Relaxed point defects in Y3CaInMgSe8 (Pmn21)

Each is one defect in a periodic cell, named by the atoms that it adds and removes. Nearby atoms may have rearranged, and its site needn't be the most stable one. Unless it was free, the lattice is the bulk crystal's, which may come from another functional.

Se in place of one Mg atom (Ca4In4Mg3Se33Y12, charge +1, atomic moments summing to 0.7 μB), relaxed in r2SCAN+rVV10:
56
Lattice="-8.2443 0 6.8144 -8.2443 0 -6.8144 0 -14.2105 0" pbc="T T T"
Se -8.21 -9.378 -5.742
Se -8.251 -4.68 -5.14
Se -8.228 -11.739 -4.986
Se -10.35 -8.153 -4.906
Se -6.154 -8.187 -4.905
In -8.246 -2.273 -4.017
Ca -12.357 -0.257 -3.4
Ca -4.133 -0.254 -3.4
Y -10.314 -10.621 -3.303
Y -6.171 -10.645 -3.266
Y -8.256 -6.835 -3.274
Mg -4.078 -4.854 -2.826
Mg -12.419 -4.848 -2.829
Se -8.247 -9.317 -1.904
Se -10.339 -12.983 -1.767
Se -6.14 -12.996 -1.744
Se -12.407 -9.554 -1.707
Se -4.079 -9.551 -1.699
Se -6.117 -5.957 -1.652
Se -12.383 -2.566 -1.672
Se -4.122 -2.567 -1.679
Se -14.357 -6.018 -1.594
Se -2.133 -6.008 -1.592
Se -10.375 -5.94 -1.65
Se -8.256 -2.31 -1.479
In -12.403 -11.965 -0.581
In -4.069 -11.966 -0.576
Ca -8.251 -13.971 0.043
Y -12.276 -7.271 -0.025
Y -4.202 -7.268 -0.004
Y -14.389 -3.601 -0.02
Y -6.154 -3.553 -0.024
Y -2.114 -3.591 -0.023
Y -10.352 -3.548 -0.012
Mg -8.246 -9.289 0.613
Se -12.371 -4.887 1.483
Se -4.134 -4.868 1.482
Se -8.249 -4.695 1.635
Se -14.471 -1.219 1.59
Se -10.282 -1.234 1.626
Se -6.21 -1.235 1.618
Se -2.016 -1.209 1.588
Se -8.248 -11.621 1.679
Se -10.266 -8.191 1.782
Se -6.23 -8.194 1.785
Se -12.416 -11.862 1.951
Se -4.08 -11.866 1.952
In -8.242 -2.316 2.781
Y -10.244 -10.615 3.355
Y -6.252 -10.614 3.356
Y -8.249 -6.924 3.493
Se -8.251 -9.361 4.816
Se -10.322 -12.986 4.983
Se -6.159 -12.982 4.988
Se -8.248 -2.399 5.315
Ca -8.24 -14.048 6.704

Se in place of one Mg atom (Ca4In4Mg3Se33Y12, charge -1, atomic moments summing to 0.6 μB), relaxed in r2SCAN+rVV10:
56
Lattice="-8.2443 0 6.8144 -8.2443 0 -6.8144 0 -14.2105 0" pbc="T T T"
Ca -8.246 -13.881 -6.797
Se -8.249 -10.797 -5.792
Se -8.249 -4.646 -5.199
Se -10.354 -8.093 -4.936
Se -6.137 -8.095 -4.935
Se -8.237 -12.536 -4.185
In -8.246 -2.266 -4.066
Y -10.21 -10.562 -3.529
Y -6.274 -10.556 -3.528
Y -8.25 -6.912 -3.426
Ca -12.368 -0.205 -3.381
Ca -4.127 -0.203 -3.382
Mg -12.327 -4.905 -2.844
Mg -4.163 -4.906 -2.845
Se -8.245 -9.317 -1.946
Se -12.317 -9.487 -1.762
Se -4.171 -9.486 -1.759
Se -10.404 -12.916 -1.727
Se -6.09 -12.912 -1.723
Se -12.357 -2.573 -1.729
Se -4.143 -2.572 -1.732
Se -14.342 -5.97 -1.637
Se -10.331 -5.954 -1.611
Se -6.155 -5.965 -1.615
Se -2.145 -5.962 -1.639
Se -8.249 -2.246 -1.515
In -12.423 -11.84 -0.578
In -4.068 -11.839 -0.577
Y -14.387 -3.566 -0.08
Y -6.168 -3.555 -0.058
Y -2.111 -3.561 -0.082
Y -10.329 -3.548 -0.052
Ca -8.247 -13.885 0.018
Y -12.369 -7.278 0.068
Y -4.117 -7.275 0.072
Mg -8.246 -9.288 0.572
Se -12.358 -4.793 1.46
Se -4.137 -4.789 1.46
Se -14.428 -1.24 1.574
Se -10.28 -1.192 1.596
Se -6.211 -1.195 1.589
Se -2.063 -1.236 1.575
Se -8.246 -11.578 1.732
Se -8.246 -4.644 1.662
Se -10.234 -8.163 1.776
Se -6.258 -8.163 1.771
Se -12.367 -11.838 1.963
Se -4.119 -11.842 1.962
In -8.244 -2.253 2.776
Y -10.228 -10.521 3.427
Y -6.26 -10.519 3.422
Y -8.245 -6.925 3.504
Se -8.244 -9.287 4.944
Se -10.318 -12.924 5.007
Se -6.175 -12.921 5.008
Se -8.248 -2.255 5.321

Se in place of one Mg atom (Ca4In4Mg3Se33Y12, charge -3, atomic moments summing to 0.6 μB), loosely relaxed in r2SCAN+rVV10:
56
Lattice="-8.2443 0 6.8144 -8.2443 0 -6.8144 0 -14.2105 0" pbc="T T T"
Se -8.249 -9.491 -5.367
Se -8.243 -4.725 -5.304
Se -8.243 -12.223 -4.553
Se -10.934 -7.707 -4.391
Se -5.562 -7.707 -4.392
In -8.244 -2.348 -4.177
Y -10.202 -10.44 -3.55
Y -6.29 -10.436 -3.55
Y -8.249 -7.124 -3.53
Ca -12.325 -0.257 -3.389
Ca -4.168 -0.251 -3.388
Mg -12.082 -5.483 -3.036
Mg -4.405 -5.479 -3.036
Se -12.319 -2.788 -1.958
Se -4.17 -2.785 -1.959
Se -10.362 -12.879 -1.808
Se -6.133 -12.873 -1.803
Se -8.247 -9.372 -1.799
Se -14.256 -6.082 -1.668
Se -2.232 -6.078 -1.67
Se -12.356 -9.519 -1.631
Se -4.135 -9.516 -1.63
Se -8.247 -2.194 -1.62
Se -10.143 -6.001 -1.426
Se -6.342 -5.997 -1.428
In -12.355 -11.895 -0.542
In -4.14 -11.889 -0.541
Y -14.334 -3.608 -0.222
Y -2.155 -3.608 -0.221
Y -10.317 -3.507 -0.159
Y -6.172 -3.502 -0.162
Ca -8.249 -13.844 -0.053
Ca -0.004 -13.94 -0.004
Y -12.283 -7.227 0.154
Y -4.21 -7.22 0.156
Mg -8.248 -9.362 0.666
Se -12.306 -4.636 1.401
Se -4.184 -4.632 1.401
Se -14.428 -1.279 1.491
Se -2.062 -1.28 1.494
Se -10.278 -1.143 1.53
Se -6.216 -1.14 1.528
Se -8.242 -4.625 1.641
Se -8.249 -11.656 1.819
Se -10.204 -8.219 1.838
Se -6.287 -8.227 1.834
Se -12.374 -11.842 1.997
Se -4.116 -11.849 1.997
In -8.245 -2.243 2.694
Y -10.256 -10.569 3.492
Y -6.237 -10.574 3.488
Y -8.242 -6.956 3.512
Se -8.244 -9.338 4.895
Se -10.37 -12.989 5.051
Se -6.125 -12.993 5.05
Se -8.246 -2.295 5.245

Se in place of one In atom (Ca4In3Mg4Se33Y12, charge +1), relaxed in r2SCAN+rVV10:
56
Lattice="-8.2443 0 6.8144 -8.2443 0 -6.8144 0 -14.2105 0" pbc="T T T"
Mg -8.242 -9.278 -6.213
Se -8.242 -4.753 -5.24
Se -8.246 -11.598 -5.091
Se -10.146 -1.31 -5.128
Se -6.336 -1.307 -5.123
Se -10.232 -8.177 -4.987
Se -6.253 -8.183 -4.986
Se -8.242 -2.413 -4.048
Y -10.277 -10.615 -3.43
Y -6.213 -10.619 -3.43
Y -8.241 -6.94 -3.257
Ca -12.399 -0.243 -3.32
Ca -4.087 -0.239 -3.317
Mg -12.341 -4.932 -2.818
Mg -4.148 -4.919 -2.818
Se -8.244 -9.385 -1.896
Se -10.323 -12.973 -1.806
Se -6.163 -12.972 -1.799
Se -12.361 -9.516 -1.725
Se -4.128 -9.515 -1.725
Se -12.365 -2.602 -1.69
Se -4.123 -2.592 -1.68
Se -14.352 -6.029 -1.616
Se -10.355 -5.992 -1.571
Se -6.129 -5.989 -1.569
Se -2.135 -6.023 -1.626
Se -8.242 -2.257 -1.432
In -12.327 -11.898 -0.591
In -4.157 -11.895 -0.589
Y -14.392 -3.639 -0.11
Y -2.09 -3.644 -0.113
Ca -8.246 -13.902 0.044
Y -10.336 -3.574 -0.003
Y -6.149 -3.57 0.005
Y -12.356 -7.31 0.109
Y -4.127 -7.307 0.105
Mg -8.243 -9.306 0.61
Se -12.39 -4.823 1.487
Se -4.093 -4.822 1.488
Se -10.3 -1.21 1.613
Se -6.198 -1.203 1.621
Se -8.243 -4.659 1.692
Se -8.246 -11.606 1.756
Se -10.244 -8.209 1.819
Se -6.239 -8.215 1.816
Se -12.37 -11.921 1.949
Se -4.118 -11.923 1.95
In -8.248 -2.252 2.794
Y -10.276 -10.618 3.404
Y -6.214 -10.623 3.404
Y -8.239 -6.915 3.475
Se -8.244 -9.355 4.907
Se -10.35 -12.964 5.061
Se -6.134 -12.968 5.064
Se -8.242 -2.276 5.345
Ca -8.243 -13.887 6.813

Ca in place of one Se atom (Ca5In4Mg4Se31Y12, charge +2), relaxed in r2SCAN+rVV10:
56
Lattice="-8.2443 0 6.8144 -8.2443 0 -6.8144 0 -14.2105 0" pbc="T T T"
Mg -8.24 -9.274 -6.217
Se -8.238 -11.671 -5.112
Se -8.242 -4.833 -5.141
Se -10.247 -8.263 -4.977
Se -6.233 -8.269 -4.978
Se -10.101 -1.356 -4.974
Se -6.373 -1.358 -4.984
Ca -8.241 -13.98 -3.471
Y -10.306 -10.603 -3.402
Y -6.174 -10.602 -3.399
Y -8.24 -6.973 -3.293
In -8.2 -2.91 -3.271
Mg -12.42 -4.931 -2.753
Mg -4.052 -4.928 -2.749
Se -8.241 -9.437 -1.887
Se -10.323 -13.033 -1.733
Se -6.167 -13.032 -1.721
Se -12.342 -9.59 -1.668
Se -4.136 -9.587 -1.667
Se -10.379 -6.036 -1.595
Se -6.098 -6.037 -1.599
Se -12.371 -2.617 -1.618
Se -4.119 -2.615 -1.618
Se -14.383 -6.025 -1.518
Se -2.093 -6.015 -1.509
In -12.442 -11.973 -0.557
In -4.041 -11.97 -0.556
Y -10.416 -3.703 0.022
Y -6.087 -3.695 0.009
Y -12.376 -7.337 0.116
Y -4.106 -7.332 0.116
Y -14.434 -3.59 0.074
Y -2.062 -3.577 0.094
Ca -8.258 -13.807 0.263
Mg -8.242 -9.197 0.622
Se -12.376 -4.876 1.547
Se -4.129 -4.868 1.544
Se -10.251 -1.298 1.515
Se -6.26 -1.291 1.514
Se -8.247 -4.728 1.603
Se -8.241 -11.509 1.769
Se -10.256 -8.174 1.865
Se -6.227 -8.176 1.861
Se -12.36 -11.959 1.97
Se -4.121 -11.963 1.971
In -8.253 -2.366 2.77
Y -10.285 -10.588 3.41
Y -6.196 -10.588 3.406
Ca -12.344 -0.36 3.389
Ca -4.148 -0.37 3.377
Y -8.242 -6.893 3.556
Se -8.24 -9.378 4.927
Se -10.343 -13.027 4.974
Se -6.142 -13.027 4.976
Se -8.25 -2.42 5.311
Ca -8.244 -14.079 6.677

Ca in place of one Se atom (Ca5In4Mg4Se31Y12, charge +4), loosely relaxed in r2SCAN+rVV10:
56
Lattice="-8.2443 0 6.8144 -8.2443 0 -6.8144 0 -14.2105 0" pbc="T T T"
Mg -8.28 -9.311 -6.206
Se -8.278 -11.634 -5.055
Se -8.249 -4.703 -5.107
Se -6.245 -8.262 -5.004
Se -10.25 -8.205 -4.961
In -8.966 -2.715 -3.686
Y -10.309 -10.614 -3.47
Y -6.264 -10.663 -3.405
Y -8.223 -7.005 -3.273
Ca -3.881 -0.247 -2.957
Mg -4.176 -5.075 -2.793
Mg -12.32 -5.029 -2.825
Se -8.301 -9.455 -1.891
Se -12.418 -9.299 -1.894
Se -6.137 -13.035 -1.805
Se -4.214 -9.469 -1.769
Se -10.481 -12.955 -1.686
Se -2.099 -12.769 -1.658
Se -14.336 -6.149 -1.688
Se -4.207 -2.723 -1.714
Se -14.266 -13.012 -1.567
Se -2.13 -6.059 -1.573
Se -10.328 -5.97 -1.554
Se -12.416 -2.613 -1.624
Se -6.17 -6.083 -1.518
Se -8.302 -2.276 -1.347
In -4.245 -11.78 -0.558
In -12.369 -11.427 -0.575
Y -14.511 -3.937 -0.207
Y -2.138 -3.648 -0.113
Ca -8.228 -13.851 0.039
Ca -0.139 -13.802 -0.004
Y -6.178 -3.698 0.013
Ca -12.215 -0.271 0.008
Y -10.334 -3.714 0.124
Y -12.368 -7.311 0.159
Y -4.141 -7.349 0.156
Mg -8.224 -9.316 0.602
Se -12.518 -4.799 1.515
Se -4.095 -4.827 1.518
Se -6.268 -1.242 1.543
Se -2.025 -1.237 1.593
Se -8.332 -11.619 1.77
Se -10.266 -8.21 1.779
Se -8.249 -4.682 1.8
Se -10.304 -1.296 1.786
Se -12.426 -12.084 1.914
Se -6.262 -8.252 1.863
Se -4.199 -11.882 1.969
In -8.13 -2.316 2.909
Ca -4.206 -0.251 3.259
Y -6.314 -10.655 3.408
Y -10.353 -10.564 3.378
Y -8.313 -6.99 3.488
Se -8.31 -9.405 4.924
Se -8.194 -2.221 5.466

Ca in place of one Se atom (Ca5In4Mg4Se31Y12, charge -2), loosely relaxed in r2SCAN+rVV10:
56
Lattice="-8.2443 0 6.8144 -8.2443 0 -6.8144 0 -14.2105 0" pbc="T T T"
Mg -8.241 -9.301 -6.222
Se -8.25 -4.794 -5.168
Se -8.238 -11.645 -5.123
Se -10.226 -8.209 -4.992
Se -6.256 -8.212 -4.99
Se -10.13 -1.369 -5.014
Se -6.361 -1.369 -5.021
Ca -8.251 -13.939 -3.539
Y -10.423 -10.594 -3.342
Y -6.052 -10.596 -3.345
Y -8.246 -6.974 -3.312
In -8.227 -2.883 -3.261
Mg -12.37 -4.877 -2.764
Mg -4.119 -4.876 -2.761
Se -6.202 -13.037 -1.858
Se -8.236 -9.401 -1.896
Se -10.281 -13.02 -1.845
Se -12.382 -9.595 -1.626
Se -4.093 -9.619 -1.607
Se -14.354 -5.989 -1.589
Se -2.134 -5.981 -1.585
Se -10.337 -5.928 -1.58
Se -6.148 -5.938 -1.577
Se -12.309 -2.553 -1.613
Se -4.197 -2.552 -1.621
In -12.438 -13.875 -0.041
In -4.058 -13.852 -0.048
Ca -8.244 -13.664 0.049
Y -12.375 -7.42 0.03
Y -4.111 -7.423 0.027
Y -14.468 -3.576 -0.027
Y -2.033 -3.562 -0.02
Y -10.363 -3.665 0.185
Y -6.134 -3.664 0.179
Mg -8.247 -9.255 0.617
Se -12.43 -4.869 1.528
Se -4.07 -4.867 1.525
Se -10.199 -1.13 1.47
Se -6.268 -1.104 1.474
Se -8.242 -4.571 1.705
Se -8.241 -11.524 1.803
Se -10.245 -8.166 1.827
Se -6.247 -8.166 1.818
Se -12.34 -11.713 1.901
Se -4.127 -11.721 1.901
In -8.233 -0.46 3.335
Ca -12.37 -0.141 3.283
Ca -4.108 -0.13 3.309
Y -8.245 -6.826 3.419
Y -10.363 -10.596 3.478
Y -6.114 -10.59 3.468
Se -10.128 -13.217 4.763
Se -6.356 -13.188 4.766
Se -8.236 -9.297 4.907
Se -8.248 -2.484 5.195
Ca -8.238 -14.127 6.71

Ca in place of one Se atom (Ca5In4Mg4Se31Y12, charge -4), relaxed in r2SCAN+rVV10:
56
Lattice="-8.2443 0 6.8144 -8.2443 0 -6.8144 0 -14.2105 0" pbc="T T T"
Mg -8.335 -9.325 -6.197
Se -8.353 -11.689 -5.142
Se -8.21 -4.87 -5.077
Se -6.221 -8.344 -4.975
Se -9.983 -1.372 -5.002
Se -10.26 -8.261 -4.932
In -7.338 -1.827 -4.167
Y -6.224 -10.956 -3.31
Y -10.302 -10.74 -3.301
Y -8.198 -6.97 -3.303
Ca -3.902 -0.336 -3.173
Mg -12.336 -4.878 -2.785
Se -6.575 -13.695 -2.656
Mg -4.065 -4.966 -2.739
Se -8.18 -9.487 -1.87
Se -4.167 -9.38 -1.933
Se -10.357 -13.085 -1.824
Se -12.224 -9.391 -1.785
Se -14.322 -6.067 -1.628
Se -2.069 -6.057 -1.559
Se -10.363 -6.027 -1.602
Se -6.09 -6.038 -1.556
Se -4.049 -2.69 -1.594
Se -12.421 -2.571 -1.573
Se -8.223 -2.608 -1.629
Se -2.453 -12.779 -1.525
In -4.975 -11.853 -0.489
Ca -8.182 -14.161 -0.303
Ca -0.325 -14.044 -0.16
Ca -12.221 -14.171 -0.121
In -13.995 -10.882 -0.015
Y -4.096 -7.39 0.049
Y -10.206 -3.655 0.037
Y -12.317 -7.342 0.074
Y -14.501 -3.825 0.058
Y -6.209 -3.571 0.088
Y -1.957 -3.628 0.138
Mg -8.169 -9.492 0.652
Se -6.087 -1.096 1.378
Se -12.328 -4.9 1.546
Se -4.118 -4.913 1.53
Se -10.429 -1.318 1.517
Se -10.19 -8.301 1.739
Se -6.213 -8.336 1.839
Se -8.219 -4.641 1.753
Se -12.309 -12.045 1.885
Se -8.206 -11.766 1.861
Se -4.149 -11.798 2.064
Ca -3.999 -0.268 3.156
In -8.149 -0.447 3.279
Y -8.249 -6.864 3.365
Y -10.356 -10.657 3.457
Y -6.167 -10.682 3.631
Se -8.351 -9.3 4.891
Se -6.136 -13.248 5.061
Se -8.162 -2.499 5.477

Ca in place of one Se atom (Ca5In4Mg4Se31Y12, charge +3, atomic moments summing to 0.5 μB), relaxed in r2SCAN+rVV10:
56
Lattice="-8.2443 0 6.8144 -8.2443 0 -6.8144 0 -14.2105 0" pbc="T T T"
Mg -8.239 -9.251 -6.207
Se -8.244 -4.946 -5.282
Se -8.243 -11.655 -5.123
Se -10.244 -8.253 -4.954
Se -6.235 -8.257 -4.954
Se -10.125 -1.347 -5.014
Se -6.36 -1.346 -5.021
In -8.239 -2.866 -3.777
Ca -8.241 -13.917 -3.473
Y -10.309 -10.6 -3.4
Y -6.175 -10.601 -3.4
Y -8.24 -6.994 -3.245
Mg -12.357 -4.954 -2.723
Mg -4.126 -4.953 -2.722
Se -8.242 -9.454 -1.876
Se -10.321 -13.042 -1.731
Se -6.164 -13.043 -1.724
Se -12.336 -9.585 -1.667
Se -4.146 -9.587 -1.667
Se -12.304 -2.627 -1.601
Se -4.191 -2.628 -1.598
Se -14.357 -6.043 -1.545
Se -10.33 -6.014 -1.524
Se -6.149 -6.021 -1.522
Se -2.123 -6.035 -1.544
In -12.427 -11.956 -0.542
In -4.055 -11.959 -0.542
Y -14.417 -3.617 -0.037
Y -2.073 -3.612 -0.035
Y -12.377 -7.365 0.138
Y -4.101 -7.367 0.137
Y -6.015 -3.754 0.172
Y -10.475 -3.748 0.167
Ca -8.245 -13.769 0.279
Mg -8.241 -9.178 0.626
Se -10.248 -1.276 1.513
Se -6.244 -1.278 1.515
Se -12.481 -4.899 1.585
Se -4.006 -4.901 1.585
Se -8.247 -4.716 1.665
Se -8.242 -11.484 1.775
Se -10.26 -8.166 1.875
Se -6.223 -8.168 1.872
Se -12.362 -11.972 1.983
Se -4.122 -11.971 1.983
In -8.247 -2.324 2.768
Y -10.286 -10.583 3.413
Y -6.198 -10.581 3.414
Ca -12.319 -0.359 3.421
Ca -4.17 -0.358 3.42
Y -8.241 -6.922 3.56
Se -8.243 -9.385 4.942
Se -10.359 -13.018 4.984
Se -6.125 -13.014 4.988
Se -8.245 -2.365 5.307
Ca -8.242 -14.007 6.647

Ca in place of one Se atom (Ca5In4Mg4Se31Y12, charge -3, atomic moments summing to 0.7 μB), loosely relaxed in r2SCAN+rVV10:
56
Lattice="-8.2443 0 6.8144 -8.2443 0 -6.8144 0 -14.2105 0" pbc="T T T"
Mg -8.387 -9.292 -6.21
Se -8.307 -11.653 -5.162
Se -8.217 -4.874 -5.098
Se -6.208 -8.413 -5.044
Se -10.001 -1.416 -4.968
Se -10.283 -8.254 -4.905
In -7.346 -1.853 -4.154
Y -6.211 -10.948 -3.287
Y -10.294 -10.736 -3.298
Y -8.203 -6.964 -3.311
Ca -3.932 -0.353 -3.169
Mg -12.319 -4.846 -2.781
Se -6.596 -13.686 -2.668
Mg -4.066 -4.963 -2.747
Se -8.178 -9.48 -1.875
Se -4.15 -9.399 -1.924
Se -10.398 -13.066 -1.803
Se -12.257 -9.401 -1.766
Se -2.406 -12.827 -1.572
Se -6.092 -6.054 -1.573
Se -2.07 -6.065 -1.562
Se -14.309 -6.045 -1.637
Se -10.347 -5.996 -1.595
Se -4.079 -2.693 -1.584
Se -8.23 -2.603 -1.618
Se -12.425 -2.532 -1.536
In -4.928 -11.907 -0.505
Ca -8.183 -14.144 -0.319
Ca -12.247 -14.162 -0.093
Ca -0.361 -14.049 -0.074
In -13.95 -10.894 -0.015
Y -4.098 -7.392 0.042
Y -14.524 -3.81 0.035
Y -12.298 -7.315 0.067
Y -10.199 -3.633 0.069
Y -6.229 -3.614 0.083
Y -1.987 -3.64 0.13
Mg -8.184 -9.506 0.642
Se -6.083 -1.107 1.383
Se -12.35 -4.872 1.539
Se -4.13 -4.921 1.533
Se -10.338 -1.242 1.566
Se -10.188 -8.308 1.747
Se -8.2 -11.802 1.847
Se -6.225 -8.335 1.816
Se -8.23 -4.619 1.787
Se -12.309 -12.031 1.894
Se -4.121 -11.819 2.059
Ca -3.986 -0.271 3.176
In -8.025 -0.515 3.261
Y -8.244 -6.866 3.37
Y -10.339 -10.662 3.46
Y -6.159 -10.668 3.549
Se -8.298 -9.328 4.892
Se -6.269 -13.199 5.069
Se -8.202 -2.462 5.44

Ca in place of one In atom (Ca5In3Mg4Se32Y12, charge -1), loosely relaxed in r2SCAN+rVV10:
56
Lattice="-8.2443 0 6.8144 -8.2443 0 -6.8144 0 -14.2105 0" pbc="T T T"
Mg -8.244 -9.31 -6.205
Se -8.24 -4.691 -5.201
Se -8.246 -11.625 -5.083
Se -10.246 -8.218 -5.004
Se -6.239 -8.225 -5.006
Ca -8.24 -2.159 -3.909
Y -10.262 -10.619 -3.414
Y -6.228 -10.623 -3.415
Y -8.24 -6.839 -3.378
Ca -12.29 -0.277 -3.416
Ca -4.197 -0.276 -3.416
Mg -12.335 -4.917 -2.794
Mg -4.148 -4.912 -2.794
Se -8.243 -9.325 -1.926
Se -10.303 -12.97 -1.768
Se -6.185 -12.969 -1.763
Se -12.365 -9.553 -1.716
Se -4.124 -9.553 -1.715
Se -12.317 -2.613 -1.693
Se -4.17 -2.609 -1.69
Se -14.34 -6.01 -1.596
Se -10.349 -6.015 -1.571
Se -6.133 -6.015 -1.573
Se -2.144 -6.007 -1.599
Se -8.243 -2.347 -1.216
In -12.381 -11.968 -0.603
In -4.105 -11.968 -0.603
Y -10.339 -3.592 0.048
Y -6.146 -3.59 0.048
Y -14.385 -3.54 -0.01
Y -2.1 -3.545 -0.011
Ca -8.245 -13.99 0.11
Y -12.362 -7.305 0.083
Y -4.122 -7.305 0.082
Mg -8.245 -9.279 0.588
Se -14.349 -1.158 1.438
Se -2.136 -1.162 1.441
Se -12.392 -4.876 1.513
Se -4.095 -4.877 1.513
Se -8.247 -11.592 1.718
Se -8.241 -4.714 1.737
Se -10.303 -1.238 1.685
Se -6.187 -1.237 1.685
Se -10.238 -8.201 1.822
Se -6.249 -8.206 1.817
Se -12.375 -11.873 1.937
Se -4.112 -11.874 1.937
In -8.244 -2.295 2.81
Y -10.278 -10.619 3.382
Y -6.212 -10.621 3.381
Y -8.24 -6.908 3.539
Se -8.244 -9.384 4.915
Se -10.342 -12.985 4.971
Se -6.146 -12.985 4.973
Se -8.243 -2.333 5.33
Ca -8.245 -13.967 6.797

Y in place of one Se atom (Ca4In4Mg4Se31Y13, charge +1), loosely relaxed in r2SCAN+rVV10:
56
Lattice="-8.2443 0 6.8144 -8.2443 0 -6.8144 0 -14.2105 0" pbc="T T T"
Mg -8.279 -9.359 -6.248
Se -8.381 -11.664 -5.07
Se -10.121 -1.271 -5.109
Se -6.256 -8.297 -5.035
Se -10.253 -8.2 -5.029
Se -8.278 -4.649 -5.032
In -7.617 -1.973 -4.177
Y -10.401 -10.554 -3.488
Y -6.339 -10.702 -3.433
Y -8.236 -6.932 -3.357
Ca -4.142 -0.295 -3.065
Mg -4.109 -5.019 -2.782
Mg -12.351 -4.886 -2.818
Se -4.2 -9.515 -1.851
Se -8.339 -9.409 -1.888
Se -12.454 -9.409 -1.829
Se -14.378 -13.205 -1.722
Se -10.475 -13.019 -1.698
Se -6.22 -12.993 -1.726
Se -6.153 -6.089 -1.589
Se -14.347 -6.027 -1.643
Se -10.385 -5.97 -1.615
Se -4.165 -2.707 -1.641
Se -8.327 -2.375 -1.573
Se -2.131 -6.028 -1.501
Se -12.512 -2.495 -1.542
In -4.193 -11.813 -0.608
Y -12.392 -14.192 -0.12
Ca -0.208 -13.892 -0.069
Y -6.283 -3.648 -0.085
Ca -8.258 -14.055 -0.004
In -10.957 -10.822 0.008
Y -14.563 -3.856 -0.001
Y -10.326 -3.635 -0.037
Y -4.19 -7.361 0.114
Y -12.365 -7.313 0.072
Y -2.149 -3.606 0.145
Mg -8.188 -9.365 0.659
Se -4.261 -4.871 1.518
Se -12.421 -4.825 1.506
Se -6.306 -1.302 1.599
Se -8.34 -4.687 1.74
Se -10.422 -1.255 1.664
Se -8.17 -11.74 1.784
Se -10.211 -8.058 1.826
Se -12.686 -12.252 1.873
Se -4.214 -11.877 1.936
Se -6.246 -8.301 1.911
In -8.243 -2.349 2.894
Y -10.402 -10.667 3.128
Ca -4.13 -0.294 3.164
Y -6.281 -10.764 3.593
Y -8.29 -6.979 3.553
Se -8.425 -9.47 4.876
Se -10.411 -12.879 4.989
Se -8.302 -2.334 5.431

Y in place of one Se atom (Ca4In4Mg4Se31Y13, charge +3), loosely relaxed in r2SCAN+rVV10:
56
Lattice="-8.2443 0 6.8144 -8.2443 0 -6.8144 0 -14.2105 0" pbc="T T T"
Mg -8.24 -9.235 -6.238
Se -8.242 -11.709 -5.114
Se -8.245 -4.796 -5.1
Se -10.241 -8.265 -4.982
Se -6.238 -8.274 -4.983
Se -10.083 -1.296 -4.983
Se -6.407 -1.298 -4.987
Y -8.248 -13.971 -3.515
Y -10.33 -10.574 -3.406
Y -6.156 -10.58 -3.403
Y -8.239 -6.979 -3.279
In -8.223 -2.925 -3.218
Mg -12.425 -4.929 -2.727
Mg -4.053 -4.934 -2.726
Se -8.242 -9.453 -1.896
Se -10.281 -13.054 -1.767
Se -6.202 -13.066 -1.767
Se -12.342 -9.595 -1.668
Se -4.142 -9.601 -1.665
Se -10.37 -6.031 -1.583
Se -6.108 -6.038 -1.583
Se -12.365 -2.61 -1.593
Se -4.13 -2.615 -1.595
Se -14.39 -6.026 -1.494
Se -2.088 -6.021 -1.489
In -12.446 -11.967 -0.561
In -4.038 -11.979 -0.565
Y -12.365 -7.332 0.125
Y -4.115 -7.337 0.124
Y -10.427 -3.718 0.06
Y -6.063 -3.724 0.062
Y -14.433 -3.604 0.072
Y -2.062 -3.597 0.077
Ca -8.238 -13.82 0.282
Mg -8.243 -9.165 0.612
Se -10.238 -1.295 1.514
Se -6.248 -1.303 1.521
Se -12.398 -4.873 1.573
Se -4.091 -4.877 1.573
Se -8.246 -4.731 1.626
Se -8.244 -11.49 1.736
Se -10.26 -8.16 1.874
Se -6.226 -8.163 1.87
Se -12.364 -11.981 1.96
Se -4.122 -11.978 1.957
In -8.246 -2.367 2.777
Y -10.289 -10.586 3.381
Y -6.2 -10.585 3.381
Ca -12.325 -0.391 3.376
Ca -4.164 -0.387 3.377
Y -8.243 -6.899 3.572
Se -10.366 -13.037 4.941
Se -6.116 -13.029 4.95
Se -8.244 -9.404 4.92
Se -8.248 -2.436 5.319
Ca -8.242 -14.063 6.575

Y in place of one Se atom (Ca4In4Mg4Se31Y13, charge +5), loosely relaxed in r2SCAN+rVV10:
56
Lattice="-8.2443 0 6.8144 -8.2443 0 -6.8144 0 -14.2105 0" pbc="T T T"
Mg -8.254 -9.293 -6.211
Se -8.255 -11.625 -5.068
Se -8.283 -4.727 -5.105
Se -6.227 -8.254 -4.999
Se -10.235 -8.184 -4.978
In -8.939 -2.729 -3.68
Y -10.289 -10.571 -3.525
Y -6.266 -10.642 -3.397
Y -8.218 -7.008 -3.266
Ca -3.936 -0.292 -2.934
Mg -4.181 -5.108 -2.79
Mg -12.349 -5.026 -2.83
Se -8.31 -9.464 -1.89
Se -12.405 -9.258 -1.933
Se -6.125 -13.013 -1.814
Se -4.183 -9.488 -1.777
Se -10.462 -12.951 -1.661
Se -2.098 -12.83 -1.693
Se -14.358 -6.122 -1.678
Se -4.246 -2.756 -1.713
Se -2.133 -6.066 -1.559
Se -10.349 -5.949 -1.573
Se -12.447 -2.534 -1.562
Se -14.186 -13.049 -1.522
Se -6.179 -6.116 -1.514
Se -8.329 -2.274 -1.33
In -4.202 -11.792 -0.563
In -12.374 -11.321 -0.556
Y -14.559 -3.93 -0.173
Y -2.171 -3.651 -0.104
Ca -8.15 -13.849 0.037
Ca -0.138 -13.797 0
Y -6.215 -3.738 0.007
Y -12.104 -0.198 -0.046
Y -4.142 -7.358 0.15
Y -10.347 -3.737 0.127
Y -12.37 -7.284 0.166
Mg -8.23 -9.317 0.604
Se -12.54 -4.781 1.523
Se -4.124 -4.832 1.522
Se -6.293 -1.283 1.554
Se -1.994 -1.24 1.602
Se -8.316 -11.634 1.763
Se -10.284 -8.241 1.78
Se -8.296 -4.698 1.812
Se -10.343 -1.282 1.771
Se -12.427 -12.135 1.887
Se -6.268 -8.238 1.862
Se -4.177 -11.891 1.972
In -8.139 -2.355 2.93
Ca -4.21 -0.278 3.187
Y -10.32 -10.594 3.39
Y -6.3 -10.627 3.361
Y -8.336 -7.011 3.503
Se -8.284 -9.438 4.926
Se -8.232 -2.213 5.47
